Relaxed structures from a DFT study of interstitial H in amorphous InGaZnO4 of low density (4.75 g/cm³)

They can include metastable forms and reference structures, such as a clean host or a free molecule. Learned potentials proposed many of the starting structures, and made any amorphous part.

A periodic cell (Ga24HIn24O96Zn24, charge +1), relaxed in HSE06:
169
Lattice="13.9184 0 0 0 13.9184 0 0 0 13.9184" pbc="T T T"
O 4.252 0.601 0.013
O 6.437 2.261 0.08
O 2.022 6.822 0.102
In 13.295 4.264 0.151
Ga 10.341 10.725 0.439
O 12.229 11.576 0.496
O 9.743 12.506 0.545
O 13.324 8.725 0.58
O 5.964 11.876 0.634
O 0.471 0.244 0.69
In 0.235 10.601 0.818
In 6.106 0.214 0.97
O 11.387 0.707 1.041
O 9.084 2.918 0.982
O 6.613 5.214 1.048
O 10.458 7.033 1.26
In 7.108 10.386 1.341
Zn 7.313 3.459 1.532
O 13.403 5.78 1.476
Ga 13.112 1.119 1.645
O 12.748 2.917 1.605
In 0.706 7.411 1.64
O 4.615 7.841 1.627
O 7.487 8.454 1.81
O 2.429 12.425 1.879
Zn 9.75 13.81 2.008
In 10.733 2.811 2.126
O 1.973 9.127 2.178
O 10.36 10.056 2.188
O 7.776 0.331 2.325
In 6.354 6.77 2.344
Zn 11.79 6.036 2.406
Zn 11.977 11.41 2.486
In 9.365 8.022 2.708
O 13.849 11.066 2.795
Ga 3.634 8.75 2.859
O 5.267 13.302 2.912
O 7.827 11.447 3.009
Ga 3.854 12.171 3
O 13.395 0.537 3.343
O 10.897 4.503 3.252
O 10.68 12.521 3.285
O 4.554 10.415 3.351
O 7.332 3.247 3.45
O 8.287 6.253 3.55
In 0.821 12.882 3.514
Ga 6.982 12.986 3.508
O 10.267 1.341 3.567
O 13.87 7.863 3.604
Zn 0.836 9.542 3.769
Ga 9.495 11.022 3.751
O 5.507 5.716 3.91
O 10.94 7.039 3.993
In 8.32 1.646 4.199
Ga 9.858 5.545 4.302
O 9.028 9.261 4.314
O 2.702 12.582 4.461
O 3.558 8.096 4.614
In 11.758 13.818 4.579
Zn 12.335 8.106 4.666
In 7.129 4.73 4.853
Ga 5.294 9.971 5.043
O 7.442 13.859 5.008
O 13.372 12.532 5.093
O 6.282 8.417 5.313
O 1.35 10.134 5.55
O 9.894 11.422 5.508
In 4.997 6.751 5.583
Ga 7.903 9.248 5.737
O 6.84 10.864 5.655
O 9.113 4.819 5.79
O 12.143 9.478 5.916
Ga 2.624 11.514 5.913
O 7.689 2.401 6.132
Zn 13.416 10.97 6.164
O 10.805 0.323 6.309
O 4.01 10.342 6.272
In 2.64 8.687 6.503
O 6.33 5.534 6.633
Ga 10.606 10.126 6.613
In 6.824 0.665 6.899
Zn 9.707 12.774 6.9
O 5.339 12.998 7.023
O 3.564 6.911 7.102
O 9.098 9.132 7.123
Ga 6.712 11.78 7.255
In 8.905 3.529 7.36
O 2.275 12.174 7.558
O 8.003 13.033 7.674
Zn 11.31 1.109 7.912
H 3.869 6.872 8.028
O 13.598 11.15 8.035
O 10.595 11.313 8.105
Zn 3.829 13.117 8.098
O 10.289 2.577 8.421
O 2.054 9.151 8.415
Zn 6.509 5.457 8.531
O 6.997 10.522 8.559
Ga 1.353 10.872 8.621
O 6.079 1.307 8.687
Zn 8.94 10.264 8.772
Zn 12.293 12.154 9.021
O 7.755 3.857 9.054
O 12.289 0.223 9.229
O 5.139 4.246 9.34
Ga 6.287 2.859 9.603
O 4.431 7.093 9.898
Zn 3.31 8.756 9.916
O 4.273 10.461 9.909
O 3.746 13.778 9.873
O 7.184 6.545 10.077
Ga 6.05 10.621 10.115
Zn 5.759 0.086 10.168
O 0.652 2.019 10.281
Zn 9.962 2.942 10.285
O 1.635 11.236 10.368
Zn 2.413 1.124 10.542
Ga 12.816 1.431 10.501
O 9.99 5.008 10.45
O 9.499 9.892 10.546
Zn 3.339 12.051 10.694
O 11.926 3.025 10.787
In 3.982 5.021 10.78
O 12.474 11.246 10.755
O 2.033 5.563 10.852
O 6.3 12.287 10.88
Ga 5.859 7.532 10.956
Ga 8.443 5.693 11.086
O 6.058 1.864 11.239
O 6.615 9.209 11.221
O 3.135 2.85 11.251
Ga 10.834 10.87 11.31
In 1.157 3.727 11.358
In 11.811 5.059 11.376
Zn 0.203 10.662 11.465
O 13.898 8.678 11.748
O 9.073 2.124 11.844
O 10.213 12.499 11.872
O 2.993 8.433 11.966
In 1.275 7.075 12.088
In 8.529 8.985 12.1
O 1.917 0.241 12.223
O 12.802 0.558 12.168
O 13.718 5.235 12.169
O 7.708 4.544 12.33
O 11.596 7.038 12.302
Ga 7.454 1.657 12.499
O 8.834 7.001 12.474
Zn 2.792 10.177 12.534
O 3.806 11.806 12.605
O 4.717 4.412 12.671
O 5.555 6.945 12.699
Zn 5.703 12.199 12.7
In 4.508 2.344 12.798
Ga 12.455 8.523 12.874
O 10.961 9.704 12.868
Zn 8.576 12.513 12.893
Ga 0.477 1.053 12.958
O 7.205 13.802 13.02
Zn 9.385 3.544 13.144
O 0.661 2.868 13.207
Ga 6.251 5.275 13.206
O 1.27 11.212 13.168
In 11.509 13.325 13.328
O 10.975 4.682 13.365
Ga 10.316 6.469 13.501
O 8.473 10.405 13.603
Zn 3.879 7.399 13.733
In 2.62 13.097 13.834

A periodic cell (Ga24HIn24O96Zn24, charge +1), relaxed in r2SCAN:
169
Lattice="13.9184 0 0 0 13.9184 0 0 0 13.9184" pbc="T T T"
O 4.17 0.596 0.061
O 6.404 2.176 0.058
Zn 3.75 7.262 0.178
In 13.797 4.267 0.33
O 1.909 6.587 0.255
Ga 10.361 10.691 0.447
O 12.3 11.538 0.461
O 9.807 12.502 0.525
O 0.593 0.232 0.602
O 13.332 8.712 0.645
O 5.871 11.832 0.589
In 0.383 10.558 0.841
O 9.017 2.703 0.852
In 6.064 0.147 0.963
O 11.46 0.692 0.969
O 6.684 5.186 1.078
O 10.472 7.142 1.223
In 7.04 10.356 1.335
O 12.861 2.864 1.506
Zn 7.319 3.389 1.484
Ga 13.191 1.053 1.586
O 13.437 5.716 1.661
In 0.656 7.41 1.773
O 4.604 7.817 1.803
O 7.481 8.436 1.816
In 10.774 2.769 1.867
O 2.406 12.362 1.94
Zn 9.765 13.817 1.958
O 1.923 9.162 2.178
O 10.391 10.045 2.203
O 7.779 0.27 2.292
Zn 11.7 6.003 2.289
In 6.363 6.741 2.416
Zn 11.999 11.434 2.428
In 9.359 8.027 2.725
O 13.84 11.077 2.807
Ga 3.577 8.785 2.92
O 5.285 13.273 2.938
O 10.787 4.454 3.036
O 7.825 11.385 3.014
Ga 3.849 12.169 3.054
O 10.681 12.518 3.237
O 13.406 0.48 3.293
O 10.315 1.339 3.447
O 7.321 3.182 3.394
O 4.539 10.416 3.383
O 8.272 6.246 3.546
Ga 7.015 12.945 3.511
In 0.822 12.843 3.61
O 13.865 7.889 3.727
Ga 9.527 11.017 3.742
Zn 0.769 9.589 3.806
O 5.472 5.692 3.975
O 10.946 6.961 3.96
In 8.38 1.619 4.153
Ga 9.842 5.461 4.211
O 9.106 9.253 4.365
O 2.729 12.619 4.537
O 3.457 8.008 4.582
In 11.72 13.822 4.551
Zn 12.252 8.101 4.688
In 7.103 4.646 4.824
O 7.554 13.794 5.006
Ga 5.312 9.969 5.058
O 6.302 8.4 5.222
O 13.333 12.563 5.176
O 1.319 10.209 5.547
O 9.949 11.461 5.495
O 9.144 4.687 5.692
In 4.996 6.75 5.683
Ga 7.904 9.23 5.726
O 6.852 10.855 5.683
O 12.134 9.476 5.952
Ga 2.656 11.504 5.966
O 7.667 2.355 6.088
Zn 13.404 10.979 6.227
O 10.699 0.381 6.267
O 4.012 10.299 6.277
In 2.553 8.617 6.377
O 6.379 5.454 6.598
Ga 10.594 10.152 6.632
In 6.842 0.598 6.874
Zn 9.662 12.783 6.881
O 5.313 12.951 6.987
O 9.06 9.195 7.153
In 8.967 3.423 7.293
O 3.821 7.252 7.286
Ga 6.656 11.709 7.314
O 2.313 12.106 7.644
O 7.975 12.938 7.726
Zn 11.31 1.024 7.903
O 13.634 11.126 8.106
O 10.581 11.337 8.135
Zn 3.83 13.15 8.076
O 2.022 9.063 8.332
O 10.383 2.562 8.409
Zn 6.578 5.284 8.44
O 6.853 10.414 8.611
O 6.07 1.251 8.658
Ga 1.397 10.757 8.661
Zn 8.863 10.292 8.795
O 7.84 3.714 9.041
Zn 3.701 8.159 9.015
Zn 12.283 12.121 9.042
O 12.321 0.201 9.231
O 5.218 4.19 9.356
Ga 6.333 2.779 9.617
O 3.618 0.028 9.759
O 7.362 6.56 9.775
Zn 5.648 0.059 10.124
H 6.47 6.855 10.086
Zn 9.877 2.986 10.233
O 4.738 6.955 10.241
Ga 5.885 10.492 10.164
O 0.606 2.138 10.277
O 4.259 9.639 10.267
Zn 2.396 1.377 10.362
O 1.715 11.14 10.434
Ga 12.778 1.46 10.492
O 9.977 5.009 10.505
O 9.394 9.907 10.574
O 6.034 12.227 10.737
In 4.091 5.009 10.834
O 12.464 11.202 10.774
O 11.837 2.985 10.861
O 2.113 5.666 10.903
Zn 2.735 12.688 10.936
Ga 8.416 5.732 11.057
O 5.98 1.785 11.234
O 3.168 2.944 11.199
In 1.189 3.839 11.348
Ga 10.802 10.817 11.312
In 11.766 4.964 11.577
Ga 4.913 8.181 11.621
O 6.443 9.35 11.573
Zn 0.169 10.667 11.553
O 8.953 2.133 11.757
O 0.037 8.673 11.837
O 10.213 12.478 11.84
Zn 2.89 10.242 11.949
O 1.985 0.231 12.075
O 12.884 0.545 12.134
In 8.399 9.001 12.144
O 7.541 4.609 12.231
In 1.36 7.11 12.204
O 13.737 5.186 12.299
O 8.758 7.021 12.449
O 11.605 6.998 12.366
O 3.173 8.408 12.441
Ga 7.405 1.55 12.47
O 3.748 11.928 12.456
Zn 5.654 12.165 12.631
In 4.472 2.345 12.832
O 4.67 4.428 12.792
Ga 0.565 1.071 12.877
Ga 12.466 8.486 12.939
O 10.967 9.668 12.871
Zn 8.597 12.469 12.918
O 5.452 7.057 13.046
O 7.156 13.685 12.959
Zn 9.163 3.575 13.069
O 1.306 11.233 13.123
O 0.982 2.841 13.221
Ga 6.195 5.371 13.265
In 11.572 13.266 13.274
O 10.694 4.698 13.425
Ga 10.216 6.5 13.498
O 8.492 10.423 13.658
In 2.582 13.047 13.882

A periodic cell (Ga24HIn24O96Zn24, charge +1), relaxed in r2SCAN:
169
Lattice="13.9184 0 0 0 13.9184 0 0 0 13.9184" pbc="T T T"
O 4.166 0.608 0.068
O 6.422 2.182 0.078
In 13.349 4.253 0.167
O 1.931 6.664 0.24
Zn 3.765 7.303 0.172
Ga 10.349 10.687 0.434
O 12.281 11.535 0.446
O 9.779 12.491 0.517
O 0.552 0.247 0.601
O 13.315 8.722 0.619
O 5.871 11.835 0.581
In 0.386 10.553 0.84
O 9.045 2.802 0.885
In 6.06 0.147 0.963
O 11.425 0.682 0.969
O 6.667 5.201 1.1
O 10.435 7.062 1.232
In 7.032 10.35 1.321
Zn 7.315 3.414 1.494
O 13.34 5.743 1.523
Ga 13.152 1.06 1.593
O 12.79 2.869 1.583
In 0.625 7.383 1.73
O 4.607 7.849 1.806
O 7.471 8.432 1.806
O 2.384 12.374 1.938
In 10.735 2.754 1.999
Zn 9.75 13.794 1.96
O 1.897 9.159 2.171
O 10.374 10.026 2.186
O 7.769 0.268 2.301
Zn 11.698 5.997 2.363
In 6.345 6.755 2.432
Zn 11.989 11.421 2.407
In 9.346 8.02 2.706
O 13.824 11.065 2.805
Ga 3.55 8.79 2.917
O 5.268 13.27 2.929
O 7.812 11.38 3.004
O 10.792 4.453 3.144
Ga 3.825 12.175 3.053
O 10.671 12.496 3.228
O 13.367 0.46 3.293
O 7.322 3.187 3.405
O 4.511 10.423 3.385
O 10.275 1.299 3.491
Ga 6.993 12.932 3.509
O 8.249 6.255 3.57
In 0.799 12.837 3.605
O 13.834 7.863 3.688
Ga 9.513 11.005 3.732
Zn 0.751 9.562 3.796
O 5.448 5.691 3.977
O 10.919 6.981 3.978
In 8.335 1.6 4.173
Ga 9.812 5.487 4.263
O 9.085 9.247 4.35
O 2.707 12.621 4.535
O 3.436 8.013 4.581
In 11.7 13.783 4.566
Zn 12.246 8.111 4.681
In 7.076 4.649 4.833
O 7.505 13.78 5.013
Ga 5.289 9.966 5.053
O 6.28 8.397 5.213
O 13.326 12.551 5.184
O 1.303 10.199 5.537
O 9.936 11.457 5.487
O 9.099 4.721 5.742
In 4.968 6.751 5.681
Ga 7.885 9.227 5.713
O 6.832 10.852 5.676
O 12.125 9.471 5.955
Ga 2.636 11.504 5.963
O 7.639 2.347 6.102
Zn 13.398 10.968 6.233
O 10.675 0.361 6.27
O 3.995 10.302 6.278
In 2.539 8.622 6.383
O 6.331 5.442 6.606
Ga 10.58 10.148 6.626
In 6.813 0.59 6.887
Zn 9.638 12.768 6.889
O 5.289 12.944 7.005
O 9.046 9.186 7.137
In 8.928 3.426 7.313
O 3.805 7.258 7.29
Ga 6.635 11.701 7.31
O 2.294 12.108 7.64
O 7.952 12.931 7.728
Zn 11.29 1.018 7.895
O 13.621 11.117 8.111
O 10.567 11.328 8.132
Zn 3.805 13.151 8.095
O 2.014 9.069 8.341
O 10.339 2.538 8.412
Zn 6.536 5.283 8.446
O 6.846 10.405 8.602
O 6.046 1.247 8.671
Ga 1.387 10.762 8.666
Zn 8.85 10.272 8.787
Zn 3.698 8.17 9.018
Zn 12.275 12.127 9.038
O 7.806 3.719 9.06
O 12.325 0.207 9.207
O 5.179 4.181 9.364
Ga 6.303 2.778 9.623
O 3.607 0.046 9.774
O 7.337 6.543 9.791
Zn 5.64 0.058 10.141
H 6.442 6.845 10.097
O 0.607 2.16 10.242
Zn 9.878 2.959 10.241
O 4.735 6.96 10.239
Ga 5.898 10.494 10.164
O 4.266 9.655 10.259
Zn 2.387 1.4 10.378
O 9.95 5.007 10.449
O 1.708 11.159 10.434
Ga 12.784 1.475 10.461
O 9.392 9.885 10.56
O 6.046 12.227 10.744
O 11.846 3.012 10.816
O 12.451 11.213 10.773
In 4.083 5.018 10.856
O 2.117 5.67 10.914
Zn 2.702 12.717 10.947
Ga 8.401 5.717 11.059
O 5.99 1.794 11.248
O 3.14 2.951 11.269
Ga 10.785 10.821 11.296
In 1.163 3.852 11.366
In 11.776 5.048 11.399
Ga 4.924 8.188 11.614
O 6.463 9.337 11.556
Zn 0.161 10.696 11.557
O 8.991 2.132 11.793
O 0.045 8.697 11.812
O 10.181 12.473 11.828
Zn 2.9 10.264 11.931
O 1.947 0.256 12.089
O 12.838 0.528 12.093
In 8.416 8.973 12.141
O 13.701 5.26 12.196
In 1.365 7.131 12.196
O 7.6 4.596 12.282
O 11.591 7.041 12.3
O 8.793 6.991 12.45
O 3.192 8.434 12.426
Ga 7.42 1.574 12.485
O 3.733 11.959 12.455
Zn 5.639 12.178 12.63
O 4.718 4.431 12.785
Ga 0.497 1.069 12.869
In 4.492 2.355 12.852
Ga 12.469 8.512 12.903
O 10.951 9.671 12.855
Zn 8.569 12.455 12.908
O 5.471 7.064 13.039
O 7.153 13.703 12.96
Zn 9.286 3.572 13.083
O 1.295 11.254 13.125
O 0.716 2.866 13.178
Ga 6.227 5.383 13.276
In 11.541 13.265 13.265
O 10.89 4.678 13.367
Ga 10.28 6.478 13.479
O 8.479 10.409 13.644
In 2.556 13.073 13.883

A periodic cell (Ga24HIn24O96Zn24, charge +1), relaxed in HSE06:
169
Lattice="13.9184 0 0 0 13.9184 0 0 0 13.9184" pbc="T T T"
O 4.168 0.611 0.044
O 6.405 2.173 0.042
O 1.9 6.628 0.246
Zn 3.744 7.3 0.179
In 13.706 4.259 0.315
Ga 10.364 10.693 0.445
O 12.283 11.553 0.471
O 9.795 12.496 0.539
O 0.567 0.255 0.618
O 13.335 8.717 0.626
O 5.913 11.828 0.568
In 0.348 10.568 0.824
In 6.058 0.145 0.932
O 9.019 2.771 0.893
O 11.443 0.684 0.999
O 6.633 5.195 1.079
O 10.443 7.114 1.235
In 7.071 10.364 1.326
O 12.809 2.87 1.523
Zn 7.291 3.405 1.497
Ga 13.168 1.067 1.606
O 13.416 5.723 1.636
In 0.638 7.409 1.758
O 4.595 7.839 1.808
O 7.469 8.443 1.817
In 10.743 2.766 1.938
O 2.395 12.39 1.93
Zn 9.751 13.802 1.983
O 1.912 9.148 2.178
O 10.374 10.049 2.202
O 7.752 0.274 2.272
Zn 11.689 5.995 2.316
In 6.341 6.756 2.397
Zn 11.983 11.425 2.439
In 9.34 8.017 2.721
O 13.839 11.085 2.785
Ga 3.559 8.787 2.929
O 5.258 13.265 2.893
O 7.812 11.398 3.007
O 10.796 4.448 3.1
Ga 3.823 12.174 3.051
O 13.397 0.492 3.31
O 10.674 12.511 3.266
O 7.281 3.188 3.416
O 4.503 10.423 3.405
O 10.267 1.333 3.478
O 8.26 6.237 3.533
Ga 6.981 12.953 3.48
In 0.804 12.848 3.6
O 13.846 7.879 3.706
Ga 9.503 11.008 3.744
Zn 0.752 9.581 3.783
O 5.459 5.728 3.96
O 10.92 6.968 3.977
In 8.326 1.615 4.15
Ga 9.826 5.472 4.234
O 9.054 9.244 4.342
O 2.698 12.614 4.526
O 3.428 8.003 4.583
In 11.722 13.814 4.558
Zn 12.259 8.066 4.712
In 7.08 4.684 4.802
O 7.469 13.811 4.977
Ga 5.291 9.969 5.071
O 13.323 12.539 5.147
O 6.269 8.4 5.252
O 1.302 10.19 5.531
O 9.912 11.421 5.5
O 9.096 4.724 5.711
In 4.963 6.751 5.675
Ga 7.882 9.223 5.727
O 6.83 10.841 5.696
Ga 2.623 11.491 5.948
O 12.118 9.457 5.963
O 7.702 2.313 6.101
Zn 13.391 10.964 6.225
O 10.758 0.33 6.293
O 3.979 10.295 6.269
In 2.535 8.616 6.372
O 6.32 5.433 6.577
Ga 10.575 10.123 6.633
In 6.827 0.592 6.87
Zn 9.681 12.759 6.892
O 5.31 12.948 7.018
O 9.047 9.158 7.144
In 8.946 3.437 7.284
O 3.782 7.24 7.268
Ga 6.66 11.716 7.315
O 2.292 12.105 7.618
O 7.975 12.951 7.694
Zn 11.331 1.083 7.896
O 13.633 11.143 8.098
O 10.569 11.307 8.13
Zn 3.788 13.171 8.053
O 2.002 9.067 8.315
O 10.377 2.607 8.384
Zn 6.542 5.274 8.424
O 6.036 1.248 8.639
O 6.863 10.43 8.616
Ga 1.39 10.761 8.65
Zn 8.867 10.25 8.797
O 7.801 3.705 9.009
Zn 3.68 8.146 9.003
Zn 12.278 12.131 9.037
O 12.312 0.223 9.234
O 5.18 4.179 9.35
Ga 6.299 2.774 9.589
O 3.577 0.03 9.75
O 7.337 6.543 9.771
Zn 5.61 0.061 10.11
H 6.448 6.834 10.079
Zn 9.872 3.004 10.221
O 4.712 6.938 10.242
O 4.265 9.62 10.25
Ga 5.876 10.487 10.152
O 0.586 2.153 10.294
Zn 2.375 1.388 10.374
O 1.715 11.137 10.422
Ga 12.76 1.469 10.505
O 9.966 5.032 10.483
O 9.394 9.912 10.589
O 5.986 12.221 10.724
O 11.821 2.999 10.848
In 4.066 5 10.827
O 12.451 11.191 10.755
O 2.093 5.652 10.925
Zn 2.709 12.695 10.948
Ga 8.414 5.754 11.056
O 5.966 1.791 11.216
O 3.142 2.944 11.234
Ga 10.802 10.822 11.324
In 1.168 3.837 11.375
In 11.747 4.979 11.548
Zn 0.161 10.657 11.524
Ga 4.9 8.179 11.601
O 6.435 9.348 11.56
O 8.936 2.159 11.759
O 0.044 8.658 11.825
O 10.226 12.48 11.867
Zn 2.867 10.254 11.971
O 1.947 0.229 12.091
In 8.379 9.011 12.131
O 12.852 0.564 12.154
In 1.371 7.118 12.201
O 7.555 4.65 12.251
O 13.702 5.169 12.294
Ga 7.39 1.556 12.445
O 11.605 7.008 12.358
O 8.778 7.051 12.43
O 3.169 8.418 12.427
O 3.719 11.941 12.475
Zn 5.631 12.158 12.62
In 4.482 2.356 12.829
O 4.683 4.425 12.762
Ga 0.536 1.078 12.891
Ga 12.473 8.487 12.921
O 10.993 9.684 12.875
Zn 8.599 12.481 12.927
O 7.152 13.693 12.933
O 5.438 7.066 13.034
Zn 9.167 3.583 13.086
O 1.279 11.229 13.12
O 0.923 2.849 13.236
Ga 6.184 5.386 13.258
In 11.558 13.278 13.302
O 10.699 4.719 13.392
Ga 10.222 6.515 13.49
O 8.504 10.41 13.649
In 2.569 13.073 13.885

A periodic cell (Ga24HIn24O96Zn24, charge +1), relaxed in r2SCAN:
169
Lattice="13.9184 0 0 0 13.9184 0 0 0 13.9184" pbc="T T T"
O 4.196 0.546 0.049
O 6.455 2.164 0.119
Zn 3.829 7.323 0.087
In 13.281 4.246 0.167
O 1.974 6.713 0.226
Ga 10.347 10.681 0.428
O 12.262 11.531 0.445
O 9.758 12.482 0.529
O 0.535 0.228 0.619
O 13.314 8.718 0.629
O 5.879 11.829 0.579
In 0.367 10.556 0.817
O 9.072 2.864 0.947
In 6.09 0.127 0.977
O 11.409 0.68 0.981
O 6.706 5.216 1.08
O 10.434 7.018 1.253
In 7.051 10.362 1.334
Zn 7.33 3.434 1.548
O 13.34 5.745 1.526
Ga 13.138 1.065 1.594
O 12.775 2.875 1.618
In 0.644 7.378 1.718
O 4.636 7.816 1.764
O 7.477 8.439 1.815
O 2.402 12.376 1.929
Zn 9.75 13.798 1.974
In 10.739 2.78 2.086
O 1.917 9.164 2.149
O 10.369 10.03 2.186
O 7.787 0.297 2.332
Zn 11.716 5.992 2.414
Zn 11.986 11.426 2.407
In 6.38 6.733 2.452
In 9.358 8.028 2.709
O 13.829 11.078 2.782
Ga 3.578 8.783 2.864
O 5.287 13.274 2.939
O 7.815 11.414 3.021
Ga 3.843 12.179 3.041
O 10.678 12.499 3.247
O 13.374 0.477 3.296
O 10.81 4.466 3.252
O 4.53 10.422 3.355
O 10.279 1.304 3.535
O 7.369 3.272 3.476
Ga 7.011 12.971 3.546
O 8.254 6.297 3.597
In 0.812 12.85 3.573
O 13.859 7.871 3.685
Ga 9.513 11.016 3.743
Zn 0.768 9.579 3.758
O 5.487 5.667 4.014
O 10.926 7.006 3.998
In 8.35 1.659 4.223
Ga 9.794 5.528 4.317
O 9.084 9.261 4.354
O 3.437 8.012 4.533
O 2.717 12.629 4.517
In 11.723 13.793 4.574
Zn 12.272 8.128 4.677
In 7.064 4.669 4.996
Ga 5.296 10.003 5.037
O 7.476 13.863 5.046
O 6.276 8.431 5.202
O 13.349 12.553 5.162
O 1.292 10.217 5.51
O 9.896 11.457 5.512
In 4.953 6.792 5.649
Ga 7.884 9.248 5.715
O 6.836 10.885 5.675
O 9.065 4.857 5.847
Ga 2.626 11.519 5.946
O 12.117 9.486 5.953
O 7.652 2.455 6.168
O 3.98 10.306 6.246
Zn 13.388 10.981 6.219
O 10.721 0.344 6.29
In 2.51 8.631 6.321
Ga 10.566 10.141 6.628
O 6.28 5.582 6.765
In 6.822 0.669 6.933
Zn 9.665 12.787 6.916
O 5.309 12.992 7.028
O 3.75 7.251 7.247
O 9.039 9.159 7.152
Ga 6.666 11.76 7.3
In 8.905 3.559 7.436
O 2.296 12.118 7.627
O 7.971 12.995 7.735
Zn 11.31 1.113 7.878
O 13.608 11.156 8.096
O 10.559 11.32 8.14
Zn 3.806 13.155 8.097
O 1.966 9.08 8.283
O 10.462 2.684 8.357
Zn 5.969 5.839 8.638
O 6.886 10.45 8.58
Ga 1.368 10.778 8.64
O 6.031 1.328 8.697
Zn 8.871 10.308 8.796
Zn 3.612 8.187 8.958
Zn 12.266 12.151 9.047
H 8.234 6.96 9.06
O 12.29 0.22 9.202
O 8.02 3.573 9.323
O 5.255 4.223 9.459
Ga 6.393 2.836 9.679
O 7.576 6.624 9.684
O 3.607 0.041 9.783
O 4.714 6.865 10.025
Zn 5.644 0.094 10.138
Ga 5.928 10.505 10.136
Zn 9.87 2.956 10.227
O 4.311 9.617 10.169
O 0.601 2.139 10.258
Zn 2.381 1.384 10.393
O 10.046 5.051 10.4
O 1.734 11.127 10.413
Ga 12.77 1.456 10.477
O 9.42 9.841 10.554
O 6.031 12.238 10.726
O 12.465 11.188 10.757
O 11.834 2.981 10.872
In 4.07 4.965 10.938
O 2.121 5.631 10.929
Zn 2.705 12.699 10.945
Ga 8.462 5.657 11.022
O 6.019 1.797 11.279
O 3.137 2.922 11.312
Ga 10.805 10.789 11.298
In 1.153 3.819 11.399
In 11.818 5.042 11.386
Ga 5.005 8.087 11.427
O 6.49 9.297 11.481
Zn 0.183 10.691 11.551
O 0.061 8.691 11.819
Zn 2.984 10.199 11.819
O 10.185 12.436 11.833
O 9.055 2.071 11.858
O 1.947 0.232 12.101
O 12.842 0.478 12.09
In 8.425 8.928 12.13
O 7.62 4.559 12.222
O 13.722 5.261 12.21
In 1.376 7.117 12.185
O 11.613 7.027 12.318
O 3.259 8.357 12.281
O 8.811 6.944 12.446
O 3.741 11.899 12.427
Ga 7.448 1.564 12.511
Zn 5.637 12.195 12.625
O 4.739 4.38 12.844
Ga 0.488 1.035 12.883
In 4.521 2.309 12.875
O 5.482 6.981 12.881
Ga 12.483 8.501 12.908
O 10.961 9.652 12.86
Zn 8.567 12.427 12.9
O 7.161 13.686 12.963
Zn 9.383 3.5 13.108
O 1.291 11.263 13.117
O 0.654 2.839 13.193
Ga 6.276 5.341 13.248
In 11.518 13.266 13.274
O 10.945 4.659 13.373
Ga 10.299 6.458 13.489
O 8.478 10.383 13.627
In 2.567 13.022 13.864
